Relaxed crystal structures

NaCN (Imm2), relaxed in HSE06:
{"group": "Imm2", "cell": {"a": 3.633, "b": 5.568, "c": 4.849}, "sites": [["Na", "2a", 0, 0, 0], ["C", "2b", 0, 0.5, 0.9063], ["N", "2b", 0, 0.5, 0.1462]]}

NaP2N4H (P1), relaxed in HSE06:
{"group": "P1", "cell": {"a": 4.846, "b": 4.892, "c": 4.875, "alpha": 60.43, "beta": 61.43, "gamma": 89.58}, "sites": [["P", "1a", 0, 0, 0], ["P", "1a", 0.7366, 0.2638, 0.522], ["Na", "1a", 0.4811, 0.5215, 1.012], ["N", "1a", -0.0061, 0.1067, 0.2864], ["N", "1a", 0.7656, 0.6322, 0.2376], ["N", "1a", 0.376, 1.0228, 0.7423], ["N", "1a", 0.865, 0.2604, 0.7722], ["H", "1a", 0.0946, 0.9615, 0.4254]]}

NaP2ON3 (P1), relaxed in HSE06:
{"group": "P1", "cell": {"a": 4.918, "b": 4.768, "c": 4.855, "alpha": 62.23, "beta": 59.11, "gamma": 89.47}, "sites": [["P", "1a", 0, 0, 0], ["P", "1a", 0.7359, 0.2633, 0.528], ["Na", "1a", 0.4663, 0.4927, 0.0638], ["O", "1a", 0.9869, 0.1346, 0.2598], ["N", "1a", 0.7525, 0.6327, 0.2688], ["N", "1a", 0.3793, 0.0106, 0.7617], ["N", "1a", 0.8835, 0.256, 0.7558]]}

NaP2N3F2 (Cm), relaxed in HSE06:
{"group": "Cm", "cell": {"a": 5.02, "b": 8.696, "c": 5.917, "beta": 116.87}, "sites": [["Na", "2a", 0.924, 0, 0.688], ["P", "4b", 0.1008, 0.3338, 0.0184], ["N", "2a", 0.459, 0, -0.0675], ["N", "4b", 0.8586, 0.2012, -0.0595], ["F", "4b", 0.2603, 0.3374, 0.3217]]}

NaP2N3F2 (P3), relaxed in HSE06:
{"group": "P3", "cell": {"a": 4.933, "c": 4.982}, "sites": [["Na", "1a", 0, 0, 0.36], ["P", "1b", "1/3", "2/3", 0.0893], ["P", "1c", "2/3", "1/3", 0.9487], ["N", "3d", 0.3808, 0.0015, 0.0263], ["F", "1b", "1/3", "2/3", 0.4147], ["F", "1c", "2/3", "1/3", 0.6283]]}

NaP2N3F2 (R3), relaxed in HSE06:
{"group": "R3", "cell": {"a": 4.982, "c": 17.201}, "sites": [["Na", "3a", 0, 0, 0.092], ["P", "3a", 0, 0, 0.3173], ["P", "3a", 0, 0, 0.6918], ["F", "3a", 0, 0, 0.2243], ["F", "3a", 0, 0, 0.7859], ["N", "9b", 0.3887, -0.002, 0.007]]}

NaN5 (Cm), relaxed in HSE06:
{"group": "Cm", "cell": {"a": 6.873, "b": 5.703, "c": 4.228, "beta": 106.21}, "sites": [["Na", "2a", 0.419, 0, 0.458], ["N", "2a", 0.0399, 0, 0.1992], ["N", "4b", -0.0478, 0.1853, 0.0401], ["N", "4b", 0.8135, 0.1146, 0.7779]]}

NaP2N3H2 (P31m), relaxed in HSE06:
{"group": "P31m", "cell": {"a": 5.054, "c": 4.929}, "sites": [["Na", "1a", 0, 0, 0], ["P", "2b", "1/3", "2/3", 0.3225], ["N", "3c", 0.4075, 0, 0.2246], ["H", "2b", "1/3", "2/3", 0.6111]]}
